Relaxed structures: amorphous SiO2/HfO2 with an oxide layer of 50% Be and 50% Nd

Each slab has the added oxide between SiO2 below and HfO2 above. Learned potentials melted, quenched and relaxed it. DFT then relaxed only its middle, for up to 12 steps.

A slab (Be4Hf24Nd4O106Si24), relaxed in r2SCAN:
162
Lattice="10.5 0 0 0 10.5 0 0 0 28" pbc="T T F"
O 7.487 4.775 5.058
O 4.785 4.361 5.168
O 6.222 2.207 5.33
O 2.153 3.563 5.527
O 9.976 4.324 5.492
O 9.567 6.902 5.523
Si 6.265 3.812 5.617
O 1.538 8.068 5.744
O 0.274 1.742 5.817
Si 8.825 5.439 5.821
O 9.984 9.557 5.912
O 6.051 10.086 5.891
O 8.296 1.01 5.984
Si 0.625 3.317 6.062
Si 3.409 4.463 6.05
O 2.889 5.972 6.072
O 4.306 8.141 6.147
Si 6.728 1.001 6.314
Si 10.488 8.053 6.261
Si 9.77 0.587 6.405
Si 2.859 7.511 6.512
Si 5.507 8.925 6.894
O 6.395 3.799 7.237
O 8.242 5.737 7.308
O 6.797 7.999 7.332
O 0.604 3.731 7.616
O 3.838 4.085 7.584
O 6.477 1.127 7.942
O 0.049 7.833 7.913
O 9.853 0.628 8.012
Si 7.15 6.618 8.125
O 2.609 7.785 8.096
Si 5.287 4.387 8.246
O 4.895 9.647 8.212
O 5.663 5.964 8.313
O 1.517 9.975 8.638
Si 1.313 8.365 8.774
Si 5.739 0.202 9.082
Si 0.444 0.559 9.157
Si 0.81 3.581 9.214
O 1.099 1.985 9.354
O 7.724 7.215 9.519
O 5.553 3.679 9.677
O 9.985 4.299 9.83
O 6.926 9.906 9.851
O 4.646 0.899 10.09
O 1.954 4.085 10.31
O 1.162 8.066 10.367
Si 7.06 8.381 10.486
O 10.474 10.469 10.624
O 5.515 7.941 10.76
O 7.923 3.549 11.067
Si 6.31 3.937 11.109
Si 9.475 3.925 11.341
Si 1.089 9.44 11.288
O 2.559 10.091 11.28
Si 3.712 0.736 11.412
O 6.048 5.489 11.435
O 0.17 2.802 11.762
Si 1.78 3.303 11.763
Si 5.113 6.77 11.816
O 7.944 8.543 11.784
O 2.839 2.051 11.88
O 3.535 6.554 11.91
O 5.748 3.012 12.268
O 4.68 0.247 12.6
O 9.592 4.905 12.624
O 0.495 8.938 12.673
Nd 1.647 6.757 12.983
O 2.049 4.19 13.092
Nd 8.934 9.938 13.111
O 5.67 7.232 13.262
Be 6.375 2.837 13.621
Si 5.187 0.327 14.119
O 7.567 3.464 14.43
O 6.362 9.755 14.438
O 5.645 1.823 14.502
O 2.374 8.265 14.51
Hf 9.372 4.228 14.583
O 8.574 8.406 14.761
O 10.371 6.104 14.881
O 0.173 2.795 14.96
Nd 2.702 2.764 14.966
Hf 6.27 7.647 14.994
O 3.903 0.071 15.097
O 8.655 0.712 15.057
Be 2.415 9.723 15.143
O 1.382 0.408 15.167
O 7.747 6.126 15.271
Si 9.097 7.024 15.406
O 4.501 7.085 15.744
O 4.498 4.039 15.836
Be 3.043 7.753 15.804
Hf 10.355 1.072 16.148
Nd 6.514 3.299 16.566
Hf 7.604 10.436 16.677
O 2.056 4.222 16.799
O 9.45 4.376 16.797
O 2.255 6.738 16.827
O 6.188 8.845 16.834
O 2.808 9.158 16.778
O 9.607 7.2 16.924
O 5.97 1.063 17.095
Hf 4.027 5.513 17.146
O 9.544 9.879 17.085
Hf 4.243 0.096 17.239
Hf 0.557 5.673 17.301
O 3.205 1.718 17.381
O 8.401 1.804 17.405
O 6.05 5.682 17.496
O 0.529 1.991 17.875
Be 7.315 5.614 18.34
Hf 2.276 3.066 18.501
Hf 9.385 3.127 18.489
O 4.121 7.094 18.64
Hf 6.007 7.908 18.636
Hf 2.34 8.169 18.552
Hf 9.499 8.466 18.568
O 3.839 4.316 18.835
O 0.659 6.99 18.809
O 7.78 6.985 18.811
O 7.744 4.269 18.904
O 7.644 9.547 18.886
O 0.599 4.352 18.962
O 0.753 9.499 19.037
O 4.208 9.645 18.982
O 2.407 3.131 20.637
O 5.91 3.127 20.636
O 9.404 3.129 20.635
O 2.412 8.38 20.642
O 5.905 8.379 20.635
O 9.406 8.378 20.638
O 2.407 0.408 20.834
O 5.905 0.407 20.834
O 9.407 0.405 20.832
O 2.408 5.658 20.832
O 5.907 5.656 20.83
O 9.408 5.657 20.832
Hf 0.656 4.545 21.119
Hf 4.157 4.544 21.118
Hf 7.656 4.544 21.119
Hf 0.657 9.795 21.123
Hf 4.156 9.793 21.123
Hf 7.655 9.794 21.12
Hf 2.407 1.881 22.222
Hf 5.906 1.881 22.223
Hf 9.406 1.882 22.22
Hf 2.409 7.129 22.224
Hf 5.907 7.13 22.22
Hf 9.407 7.13 22.223
O 0.656 0.736 22.647
O 4.155 0.734 22.649
O 7.657 0.735 22.645
O 0.654 3.177 22.593
O 4.158 3.176 22.594
O 7.657 3.178 22.596
O 0.658 5.985 22.646
O 4.159 5.983 22.645
O 7.657 5.985 22.644
O 0.656 8.426 22.598
O 4.16 8.425 22.6
O 7.654 8.427 22.595

A slab (Be4Hf24Nd4O106Si24), relaxed in r2SCAN:
162
Lattice="10.5 0 0 0 10.5 0 0 0 29" pbc="T T F"
O 8.751 1.072 5.458
O 0.899 1.515 5.575
O 9.747 3.645 5.665
O 7.981 8.925 5.735
O 6.188 0.344 5.936
O 9.071 6.394 5.942
O 3.649 1.097 5.99
Si 9.928 2.061 6.045
Si 7.746 10.481 6.175
O 7.373 4.471 6.314
Si 8.949 4.845 6.447
Si 2.13 1.106 6.573
Si 8.864 7.868 6.617
O 10.311 8.581 6.696
Si 5.07 1.144 6.788
O 5.533 2.681 6.954
O 1.906 10.106 7.15
Si 6.373 3.944 7.465
O 9.815 1.931 7.674
O 2.064 2.247 7.706
O 8.029 0.079 7.781
O 5.334 5.141 7.806
Si 0.784 9.171 7.833
O 9.45 4.824 8.004
O 8.181 7.773 8.102
O 4.922 0.519 8.288
O 1.421 7.861 8.518
Si 9.256 0.728 8.613
O 7.304 3.575 8.758
O 10.433 10.126 8.845
O 3.167 4.187 8.955
Si 4.35 5.271 9.074
Si 2.384 2.801 9.17
O 3.718 6.763 9.154
Si 8.564 4.426 9.32
Si 7.902 7.393 9.618
Si 2.422 7.53 9.743
Si 4.739 1.055 9.798
O 8.015 5.826 9.912
O 3.298 1.743 9.965
O 8.877 1.145 10.078
O 1.129 3.133 10.084
O 5.887 2.04 10.328
O 6.457 7.748 10.329
O 8.988 8.223 10.445
O 5.067 5 10.499
O 2.881 8.847 10.544
O 9.248 3.725 10.577
O 1.63 6.687 10.86
O 4.828 10.38 10.876
Si 0.151 3.431 11.329
Be 8.899 0.644 11.486
Si 3.799 9.475 11.706
Si 6.441 2.092 11.852
Si 6.241 7.668 11.929
Si 5.48 4.734 12.018
Si 9.136 8.533 12.02
O 6.723 3.688 12.101
O 0.522 4.849 12.111
O 7.605 1.071 12.213
Si 0.888 6.411 12.251
O 9.598 10.009 12.264
O 4.932 8.488 12.396
O 0.381 2.478 12.576
O 6.077 6.171 12.585
O 10.119 7.368 12.556
O 7.555 8.354 12.674
O 2.909 10.137 12.863
O 5.374 1.677 13.009
O 4.358 4.218 13.074
O 1.792 6.388 13.607
Be 4.709 2.779 13.893
Nd 1.824 3.808 13.989
Nd 6.691 10.418 14.144
O 3.411 2.132 14.604
Hf 2.563 0.296 14.698
O 4.251 7.291 14.745
O 7.864 1.8 14.841
O 0.765 1.048 14.994
Be 7.195 3.136 14.995
O 5.655 3.268 15.147
O 7.968 4.495 15.072
Nd 5.596 5.599 15.219
O 4.553 9.985 15.19
O 0.267 4.917 15.329
O 8.572 9.851 15.368
Hf 1.217 6.958 15.501
O 10.048 7.757 15.47
O 2.35 8.863 15.629
Be 8.668 8.347 15.716
Si 3.992 8.53 15.686
Hf 9.455 1.051 15.752
O 7.201 7.796 15.945
Si 9.305 4.569 15.997
O 3.214 4.409 16.172
Hf 4.221 2.732 16.716
O 9.441 3.055 16.715
O 2.71 1.422 17.125
O 9.08 5.694 17.099
O 4.498 8.161 17.194
O 5.726 1.457 17.266
O 2.059 6.734 17.3
O 6.029 5.815 17.443
O 9.436 0.705 17.734
Hf 6.498 7.805 17.765
O 9.164 8.075 18.266
O 4.529 3.844 18.489
Nd 2.343 4.909 18.68
O 7.031 9.512 18.69
Hf 9.361 2.684 18.783
Hf 2.607 8.048 18.776
O 0.079 4.296 18.88
O 1.021 9.532 18.901
Hf 5.889 0.615 18.985
Hf 2.361 0.685 18.97
Hf 9.404 6.044 18.989
O 3.7 9.684 18.962
O 7.918 4.136 19.082
Hf 9.513 9.747 19.096
Hf 6.107 4.863 19.151
O 7.607 1.578 19.545
O 0.554 1.681 19.547
O 3.906 6.681 19.494
O 7.375 6.67 19.51
O 4.087 1.589 19.615
O 0.765 6.834 19.579
O 2.336 0.265 21.163
O 5.84 0.264 21.164
O 9.335 0.27 21.166
O 2.334 5.513 21.168
O 5.835 5.515 21.166
O 9.342 5.521 21.171
O 2.337 2.791 21.36
O 5.839 2.791 21.36
O 9.337 2.798 21.357
O 2.337 8.04 21.362
O 5.839 8.041 21.36
O 9.339 8.047 21.359
Hf 0.585 1.68 21.646
Hf 4.087 1.678 21.647
Hf 7.589 1.679 21.649
Hf 7.589 6.93 21.65
Hf 0.587 6.928 21.654
Hf 4.087 6.927 21.651
Hf 5.838 4.262 22.749
Hf 2.338 9.514 22.748
Hf 5.839 9.514 22.749
Hf 9.338 9.516 22.75
Hf 2.337 4.263 22.751
Hf 9.338 4.264 22.752
O 0.586 0.309 23.118
O 4.087 0.306 23.12
O 7.586 0.307 23.124
O 0.588 5.557 23.13
O 4.086 5.556 23.124
O 7.585 5.556 23.121
O 0.586 3.115 23.175
O 4.088 3.114 23.174
O 7.589 3.115 23.177
O 0.588 8.368 23.178
O 4.088 8.366 23.174
O 7.589 8.365 23.177

A slab (Be4Hf24Nd4O106Si24), relaxed in r2SCAN:
162
Lattice="10.5 0 0 0 10.5 0 0 0 29" pbc="T T F"
O 8.5 3.417 5.113
O 6.526 1.433 5.631
Si 7.221 2.867 6.032
O 3.839 0.305 6.201
O 5.876 3.805 6.245
Si 9.366 3.855 6.502
Si 5.399 0.698 6.597
O 0.466 3.497 6.722
O 9.153 5.465 6.654
O 6.089 9.77 6.865
O 1.533 9.385 7.052
Si 2.679 0.043 7.348
O 3.312 3.668 7.345
O 8.234 2.994 7.384
O 7.688 7.738 7.443
O 1.906 1.447 7.58
Si 1.785 3.06 7.647
Si 4.943 3.433 7.556
O 5.182 1.82 7.788
Si 8.811 6.591 7.775
O 10.291 7.312 7.967
Si 6.584 8.789 8.032
Si 1.046 8.331 8.231
O 5.672 4.279 8.735
O 2.461 7.602 8.674
O 5.242 8.067 8.655
O 3.459 9.999 8.694
O 8.081 5.749 8.973
O 1.367 3.552 9.144
O 7.314 9.8 9.081
Si 3.756 8.474 9.226
O 0.505 9.265 9.445
Si 6.994 4.703 9.664
O 7.719 3.319 10.124
Si 7.544 9.846 10.666
Si 1.532 3.588 10.757
O 3.852 8.405 10.821
Si 0.028 8.974 10.942
O 5.5 2.354 11.111
O 3.009 3.005 11.107
O 6.529 5.386 11.089
O 8.921 9.17 11.145
O 7.607 0.847 11.191
O 0.246 7.405 11.18
Si 7.107 2.392 11.314
O 1.561 5.152 11.266
O 0.382 2.79 11.486
O 6.376 9.086 11.542
O 0.874 9.954 11.899
Si 4.302 2.906 12.031
Si 4.944 8.411 11.998
Si 0.751 6.219 12.141
Si 5.883 5.478 12.604
O 5.183 6.957 12.601
O 4.714 4.332 12.705
O 7.543 2.873 12.769
O 9.967 5.543 12.895
O 4.379 9.346 13.184
O 4.131 1.858 13.258
Nd 9.713 2.986 13.34
O 1.69 6.953 13.258
Si 0.634 0.054 13.395
O 9.629 0.593 13.49
O 1.646 1.277 13.831
O 6.701 5.401 14
Nd 7.57 9.984 13.999
O 8.086 7.66 14.432
O 0.968 9.332 14.379
Si 3.131 1.526 14.491
Si 1.553 7.847 14.618
Hf 9.443 6.164 14.784
Si 4.162 9.17 14.796
O 10.448 4.392 15.227
O 3.062 8.046 15.178
O 3.651 0.154 15.263
O 6.527 1.082 15.365
O 5.606 8.757 15.388
O 3.312 2.73 15.539
O 0.445 7.147 15.548
O 8.961 2.478 15.677
Nd 5.768 3.533 15.712
Hf 6.64 6.979 15.776
O 8.652 9.884 15.925
O 8.166 5.578 16.234
O 5.084 5.821 16.226
Si 10.165 3.307 16.407
O 0.902 2.316 16.612
Hf 7.969 1.09 16.765
Be 2.376 2.923 16.902
Be 8.91 8.859 17.013
O 7.694 7.829 17.383
O 6.918 2.549 17.623
O 4.714 3.523 17.71
O 9.683 3.914 17.847
Nd 4.728 0.643 17.906
O 2.39 4.346 17.862
O 10.169 9.105 17.892
O 2.725 1.711 17.977
O 2.833 9.654 17.989
Hf 4.349 5.523 18.151
O 9.539 1.08 18.311
O 7.001 10.376 18.274
Hf 1.092 0.362 18.359
Hf 8.447 5.676 18.392
O 6.499 5.204 18.473
O 5.042 7.505 18.691
O 10.457 6.371 18.781
Be 1.415 5.492 18.874
O 2.635 6.599 18.943
Be 8.208 0.516 19.303
Hf 6.316 3.298 19.44
Hf 6.667 8.571 19.397
Hf 2.923 3.062 19.547
Hf 3.237 8.419 19.479
Hf 10.001 8.141 19.629
O 4.769 1.967 19.738
Hf 9.768 2.804 19.663
O 1.094 1.77 19.795
O 8.162 7.186 19.773
O 7.977 1.899 19.979
O 8.377 4.394 20.002
O 4.523 4.548 20.022
O 1.234 9.442 19.965
O 4.865 9.641 19.966
O 1.247 4.401 20.058
O 8.442 9.674 20.075
O 3.001 3.239 21.681
O 6.498 3.243 21.684
O 10.004 3.247 21.68
O 3.003 8.491 21.672
O 6.503 8.495 21.677
O 10.002 8.496 21.681
O 3.004 0.518 21.875
O 6.504 0.522 21.87
O 10.004 0.523 21.867
O 3.002 5.765 21.869
O 6.504 5.77 21.871
O 10.001 5.774 21.878
Hf 1.249 4.655 22.163
Hf 4.752 4.65 22.163
Hf 8.253 4.657 22.165
Hf 1.253 9.905 22.159
Hf 4.754 9.904 22.159
Hf 8.254 9.906 22.159
Hf 3.003 1.988 23.266
Hf 6.504 1.988 23.265
Hf 10.004 1.99 23.261
Hf 3.004 7.238 23.256
Hf 6.504 7.241 23.26
Hf 10.003 7.244 23.266
O 1.249 3.282 23.638
O 4.748 3.283 23.642
O 8.255 3.282 23.635
O 1.255 8.534 23.632
O 4.752 8.533 23.631
O 8.252 8.535 23.633
O 1.252 0.84 23.688
O 4.756 0.841 23.687
O 8.254 0.84 23.687
O 1.255 6.093 23.689
O 4.753 6.092 23.683
O 8.251 6.093 23.694

A slab (Be4Hf24Nd4O106Si24), relaxed in r2SCAN:
162
Lattice="10.5 0 0 0 10.5 0 0 0 28" pbc="T T F"
O 1.021 2.878 5.226
O 8.848 3.365 5.206
O 9.662 0.844 5.357
O 3.728 3.622 5.392
O 1.872 5.429 5.413
O 8.555 5.945 5.436
O 8.934 8.699 5.354
O 5.6 1.878 5.694
Si 10.038 2.383 5.746
O 6.349 4.383 5.688
Si 2.183 3.877 5.822
Si 7.954 4.515 5.952
O 3.03 7.819 6.04
Si 5.149 3.364 6.14
Si 8.817 10.15 6.088
Si 9.135 7.288 6.155
O 4.617 9.996 6.209
O 7.244 10.468 6.205
O 0.26 7.228 6.333
Si 1.817 6.752 6.368
Si 5.798 0.552 6.585
Si 4.233 8.568 6.875
O 5.679 7.827 7.07
O 10.024 2.492 7.374
O 2.139 3.711 7.443
O 8.223 7.359 7.514
O 8.171 4.303 7.568
O 9.385 9.998 7.59
O 4.959 3.397 7.768
O 2.187 6.271 7.88
O 5.723 0.973 8.167
Si 6.803 7.678 8.239
Si 9.48 3.697 8.316
O 0.044 4.913 8.419
O 3.749 8.803 8.389
O 1.15 9.013 8.387
Si 1.66 4.864 8.475
O 6.886 9.202 8.822
Si 5.289 2.337 8.925
Si 10.202 9.527 8.871
Si 2.442 8.618 9.298
O 6.494 6.829 9.611
O 9.083 3.05 9.742
O 3.967 2.251 9.824
O 6.521 2.82 9.816
O 2.447 4.587 9.847
O 0.129 0.245 9.911
O 9.176 8.753 9.868
Si 7.755 9.572 10.127
O 2.06 7.296 10.199
O 7.918 0.648 10.309
O 1.467 2.341 10.361
O 2.756 9.694 10.447
Si 7.87 2.264 10.504
Si 2.836 3.151 10.552
Si 0.584 1.234 11.105
Si 6.596 7.227 11.221
O 7.028 8.861 11.404
O 10.467 6.263 11.555
Si 1.419 6.929 11.628
O 7.911 6.505 11.834
O 7.723 2.583 12.047
O 3.272 3.464 12.047
Si 2.426 9.636 11.998
O 10.075 1.811 12.166
O 5.351 7.109 12.185
O 1.606 0.495 12.255
O 1.354 8.402 12.439
O 2.346 6.027 12.588
Si 9.243 6.137 12.642
Be 3.31 4.753 12.742
O 3.733 9.479 12.886
O 9.02 4.64 13.189
Si 8.051 3.33 13.427
O 6.527 3.652 13.861
O 9.677 7.064 13.927
Nd 5.872 8.549 14.022
O 3.85 5.161 14.136
Be 2.789 6.269 14.098
Nd 0.358 1.458 14.313
Be 3.386 10.029 14.259
O 9.776 9.936 14.604
O 8.764 2.609 14.689
O 6.575 6.514 14.71
Hf 0.561 8.464 14.718
O 2.002 10.019 14.917
Hf 5.638 4.881 15.002
O 4.598 10.117 15.118
O 2.239 7.16 15.153
O 1.756 2.997 15.46
Be 0.992 4.227 15.914
Nd 8.354 6.536 16.296
O 7.109 8.501 16.319
O 7.12 4.537 16.482
O 10.044 4.549 16.503
O 10.181 8.1 16.514
O 7.239 1.443 16.715
O 9.982 1.575 16.699
O 4.541 8.129 16.731
Nd 8.6 10.131 16.712
O 4.525 1.565 16.83
O 4.503 4.774 16.773
O 1.968 5.011 16.839
Hf 3.522 10.116 16.846
Hf 8.439 3.008 16.916
Hf 3.109 3.001 17.157
Hf 3.092 6.749 17.239
O 2.156 1.019 17.426
O 2.169 8.67 17.495
O 6.937 6.552 18.224
Hf 5.953 8.328 18.199
Hf 5.927 1.352 18.308
Hf 0.515 1.501 18.385
Hf 5.864 4.804 18.362
Hf 0.514 4.904 18.38
Hf 0.474 8.176 18.403
O 6.999 10.056 18.517
O 7.019 3.121 18.565
O 1.685 3.199 18.589
O 9.645 3.145 18.75
O 9.68 6.547 18.706
O 1.708 6.561 18.728
O 4.463 10.08 18.672
O 10.074 10.076 18.682
O 4.426 3.154 18.834
O 4.426 6.541 18.804
O 0.347 1.343 20.446
O 0.347 4.838 20.449
O 0.347 8.343 20.447
O 5.599 1.345 20.465
O 5.597 4.844 20.464
O 5.6 8.339 20.464
O 8.318 1.339 20.649
O 8.318 4.84 20.643
O 8.319 8.339 20.64
O 3.071 1.342 20.652
O 3.073 4.838 20.655
O 3.074 8.343 20.654
Hf 9.436 3.09 20.927
Hf 4.19 6.591 20.948
Hf 9.438 6.589 20.927
Hf 4.188 10.092 20.947
Hf 9.436 10.089 20.926
Hf 4.189 3.09 20.951
Hf 1.595 1.339 22.035
Hf 6.854 1.338 22.047
Hf 1.599 4.837 22.037
Hf 6.855 4.839 22.044
Hf 1.599 8.34 22.035
Hf 6.856 8.337 22.042
O 0.305 3.089 22.402
O 5.56 3.094 22.424
O 0.306 6.59 22.402
O 5.559 6.591 22.424
O 0.303 10.095 22.401
O 5.559 10.092 22.419
O 2.747 3.087 22.472
O 8.003 3.09 22.46
O 2.745 6.59 22.464
O 8.003 6.589 22.458
O 2.744 10.09 22.468
O 8.002 10.084 22.46

A slab (Be4Hf24Nd4O106Si24), relaxed in r2SCAN:
162
Lattice="10.5 0 0 0 10.5 0 0 0 29" pbc="T T F"
O 0.058 4.29 5.403
O 0.013 8.662 5.395
O 9.067 2.102 5.511
O 8.322 10.027 5.473
O 1.52 6.485 5.645
O 8.272 7.332 5.668
O 2.578 8.879 5.734
O 6.614 1.457 5.792
O 2.605 4.09 5.768
O 8.034 4.657 5.865
Si 9.034 8.709 6.044
Si 8.101 0.973 6.147
Si 9.26 3.594 6.072
Si 1.323 4.971 6.142
Si 1.286 8.006 6.123
O 4.821 10.1 6.158
O 4.25 2.17 6.252
O 4.728 7.453 6.289
Si 5.319 1.043 6.648
O 4.949 4.838 6.59
Si 3.943 8.838 6.585
Si 3.852 3.66 6.68
Si 8.076 6.075 6.672
Si 5.199 6.271 7.295
O 6.773 6.34 7.556
O 9.481 3.463 7.689
O 1.049 8.034 7.735
O 9.126 8.83 7.669
O 8.233 0.871 7.77
O 1.112 4.947 7.77
O 9.29 6.03 7.753
O 5.707 0.946 8.238
O 3.523 3.583 8.24
O 3.565 8.89 8.164
Si 10.117 4.784 8.393
O 4.507 6.543 8.742
Si 10.39 8.672 8.671
O 0.271 10.169 8.919
Si 7.152 0.854 8.989
O 1.491 1.993 9.017
Si 3.827 7.9 9.411
Si 3.721 3.013 9.732
Si 0.928 0.796 9.788
O 7.213 2.255 9.855
O 10.135 4.812 10.005
O 10.108 7.819 9.986
O 4.143 1.432 10.092
O 5.105 3.846 10.07
O 7.772 10.305 10.081
O 2.617 7.368 10.342
O 4.504 9.122 10.373
O 7.588 4.821 10.452
Si 6.565 3.55 10.607
O 2.132 10.471 10.721
Si 3.79 0.027 10.771
O 2.715 3.451 10.915
O 10.261 0.852 11.068
Si 9.032 4.969 11.179
Si 8.766 0.122 11.358
Si 9.923 7.832 11.579
Si 2.255 7.101 11.919
O 9.196 6.432 11.971
O 9.087 9.158 12.025
O 1.78 5.573 12.137
O 6.538 3.335 12.224
O 9.184 3.799 12.303
O 0.881 7.963 12.305
O 3.962 0.196 12.421
O 8.027 1.057 12.431
Si 2.53 4.152 12.374
Be 7.905 2.75 12.729
Nd 1.676 0.881 12.851
O 3.432 7.559 12.857
O 1.493 3.11 13.131
O 3.865 4.288 13.221
Be 4.663 7.658 13.649
Si 4.597 0.149 13.965
Be 7.355 1.083 13.951
O 5.783 1.168 14.093
O 5.738 6.716 14.144
O 7.871 2.604 14.337
Nd 5.743 4.341 14.296
O 4.951 9.101 14.299
O 0.098 0.98 14.406
Nd 10.084 3.304 14.484
O 3.262 0.683 14.82
O 9.33 8.289 14.938
O 8.015 0.153 15.094
O 0.886 5.116 15.103
O 8.486 5.142 15.219
Hf 9.897 6.487 15.4
Hf 9.909 10.121 15.584
Nd 6.685 8.181 15.674
O 3.817 3.939 16.218
O 1.306 9.72 16.346
O 6.375 3.191 16.596
O 6.083 10.494 16.623
Hf 2.55 0.836 16.727
Hf 7.53 1.435 16.698
O 1.42 2.588 16.666
Hf 2.104 4.924 16.683
O 6.116 6.028 16.683
O 3.371 6.637 16.845
O 0.825 6.885 16.881
O 8.951 3.106 17.007
O 8.776 6.73 17.125
Hf 7.689 4.826 17.203
O 9.429 0.627 17.282
O 3.626 9.735 17.437
Hf 2.296 8.246 17.505
Hf 4.748 3.375 17.818
O 3.877 1.649 18.138
O 0.556 4.623 18.074
O 5.907 8.241 18.103
Hf 0.028 2.496 18.201
Hf 4.954 6.488 18.317
Hf 5.438 10.165 18.453
Hf 10.164 6.477 18.587
O 6.911 1.227 18.696
O 1.19 0.716 18.763
O 6.104 4.648 18.759
O 3.385 4.743 18.753
O 0.754 8.472 18.921
O 8.586 5.086 19.052
O 3.348 7.645 19.198
Be 0.265 9.964 19.207
O 9.289 2.347 19.852
O 1.296 2.919 20.027
O 4.21 0.021 20.108
O 1.004 6.153 20.209
O 9.243 7.236 20.244
O 9.415 10.066 20.3
O 5.826 6.45 20.361
O 6.731 9.824 20.442
Hf 2.62 1.273 20.642
Hf 2.334 4.619 20.606
Hf 7.318 4.931 20.627
Hf 7.76 1.17 20.709
O 6.623 3.01 20.782
Hf 2.226 7.88 20.863
O 1.768 9.849 20.978
O 3.647 3.169 21.133
Hf 7.898 8.353 21.389
Hf 10.318 2.855 21.552
O 3.262 6.075 21.612
O 8.951 4.35 21.674
Hf 10.106 6.163 21.769
Hf 5.106 9.99 21.845
Hf 10.491 10.133 22.011
O 7.828 6.426 22.076
O 3.809 8.403 22.071
O 9.14 1.311 22.218
O 1.138 1.405 22.162
Hf 5.233 2.76 22.215
O 0.914 4.543 22.195
Hf 5.116 6.663 22.175
O 6.424 1.071 22.335
O 0.689 7.823 22.255
O 3.911 1.052 22.375
O 6.194 8.376 22.608
O 5.563 4.71 22.69
O 8.957 9.111 22.782

A slab (Be4Hf24Nd4O106Si24), relaxed in r2SCAN:
162
Lattice="10.5 0 0 0 10.5 0 0 0 28" pbc="T T F"
O 4.976 3.59 5.023
O 7.311 4.863 5.075
O 5.118 6.359 5.084
O 6.064 8.851 5.136
O 5.819 0.955 5.225
O 8.697 2.614 5.329
O 8.28 0.032 5.356
O 0.345 1.408 5.402
O 3.318 1.573 5.502
Si 5.746 4.946 5.54
O 3.46 8.271 5.739
Si 4.845 2.131 5.775
O 9.864 5.05 5.833
Si 5.002 7.804 5.813
Si 6.719 10.214 5.76
Si 9.296 1.217 5.906
Si 8.514 4.124 5.887
Si 1.825 1.175 6.08
O 1.703 10.051 6.085
O 1.164 7.209 6.291
Si 2.095 8.552 6.565
Si 0.31 5.913 6.865
O 5.679 4.941 7.172
O 5.481 2.404 7.285
O 1.847 2.175 7.368
O 7.958 3.794 7.384
O 5.318 7.782 7.413
O 6.62 9.999 7.398
O 9.252 0.925 7.535
O 1.253 4.799 7.597
Si 6.4 3.652 7.856
O 9.771 6.56 7.89
O 2.117 8.838 8.164
Si 1.799 3.466 8.346
Si 5.643 9.071 8.347
O 8.858 8.914 8.564
O 4.357 10.012 8.665
Si 9.133 0.002 8.853
O 3.111 3.897 9.149
Si 9.156 7.415 9.097
O 0.205 0.078 9.275
Si 2.965 9.518 9.378
O 6.447 4.018 9.45
O 7.953 6.36 9.45
O 1.104 2.714 9.737
O 6.215 8.585 9.759
O 8.232 0.661 9.969
O 2.455 0.363 10.183
Si 0.976 1.095 10.224
Si 7.107 5.259 10.281
Be 2.546 3.532 10.492
O 10 7.658 10.473
O 3.083 8.347 10.521
O 6.089 6.254 11.067
Si 6.328 7.866 11.194
O 8.02 4.453 11.383
O 0.318 1.145 11.675
O 7.762 8.196 11.822
Nd 8.374 1.736 11.923
O 2.646 3.734 11.923
Si 3.558 7.734 11.945
Si 9.366 7.849 11.975
O 3.681 6.14 12.054
O 5.067 8.411 12.144
O 6.441 0.593 12.497
O 9.484 6.366 12.625
Si 8.896 4.879 12.735
O 9.922 3.65 12.836
Si 3.03 4.892 12.94
O 9.98 8.976 12.925
O 2.572 8.253 13.168
Nd 1.406 0.131 13.461
O 1.752 5.705 13.604
Hf 5.466 10.212 13.826
O 7.876 4.829 13.991
O 8.662 1.229 14.134
O 3.654 0.726 14.214
Be 0.161 3.326 14.183
O 3.917 4.211 14.166
O 1.412 2.412 14.344
Si 2.193 7.083 14.395
O 6.48 8.624 14.516
Nd 8.67 9.57 14.925
Be 7.572 1.801 15.051
O 3.598 6.756 15.084
O 6.422 0.749 15.299
Hf 3.171 2.534 15.26
O 0.379 0.023 15.353
O 10 4.075 15.411
O 1.072 7.662 15.367
Si 8.364 4.388 15.508
Be 3.696 5.267 15.664
O 7.574 3.044 15.898
O 2.447 4.309 16.142
O 8.025 5.649 16.475
Nd 6.104 7.3 16.489
O 4.553 2.022 16.842
O 4.71 5.442 16.87
O 9.776 9.088 17.049
O 4.638 9.228 16.972
O 7.266 9.357 16.986
O 2.023 1.873 17.182
O 9.924 2.175 17.204
Hf 0.518 0.437 17.259
Hf 5.827 0.355 17.251
Hf 0.767 3.82 17.295
O 0.032 5.72 17.411
Hf 0.734 7.61 17.396
O 1.781 9.499 17.944
O 2.482 7.087 18.175
Hf 8.716 5.664 18.549
O 7.549 7.305 18.524
O 7.294 0.758 18.579
Hf 3.567 2.349 18.614
Hf 3.765 5.52 18.598
Hf 3.565 8.902 18.613
Hf 8.492 9.127 18.624
Hf 8.57 2.346 18.705
O 2.316 4.01 18.694
O 7.607 4.021 18.667
O 4.479 0.39 19.003
O 9.93 0.325 19.069
O 4.811 3.8 19.141
O 10.117 3.851 19.113
O 4.802 7.327 19.098
O 10.026 7.553 19.109
O 3.589 2.138 20.75
O 8.84 2.133 20.749
O 3.591 5.63 20.744
O 8.838 5.635 20.744
O 3.589 9.147 20.742
O 8.837 9.146 20.741
O 0.864 2.136 20.948
O 6.114 2.132 20.938
O 0.861 5.633 20.942
O 6.113 5.628 20.945
O 0.862 9.137 20.938
O 6.111 9.132 20.942
Hf 4.995 0.383 21.23
Hf 10.246 0.386 21.233
Hf 4.996 3.879 21.235
Hf 10.248 3.882 21.236
Hf 5.002 7.381 21.232
Hf 10.249 7.385 21.228
Hf 2.332 2.134 22.335
Hf 7.579 2.13 22.331
Hf 2.334 5.633 22.327
Hf 7.584 5.629 22.33
Hf 2.333 9.137 22.325
Hf 7.584 9.134 22.327
O 3.622 0.386 22.704
O 8.871 0.382 22.705
O 3.624 3.884 22.708
O 8.871 3.884 22.704
O 3.626 7.386 22.697
O 8.876 7.386 22.698
O 1.18 0.383 22.759
O 6.428 0.383 22.756
O 1.183 3.886 22.762
O 6.432 3.878 22.76
O 1.187 7.385 22.75
O 6.437 7.38 22.756
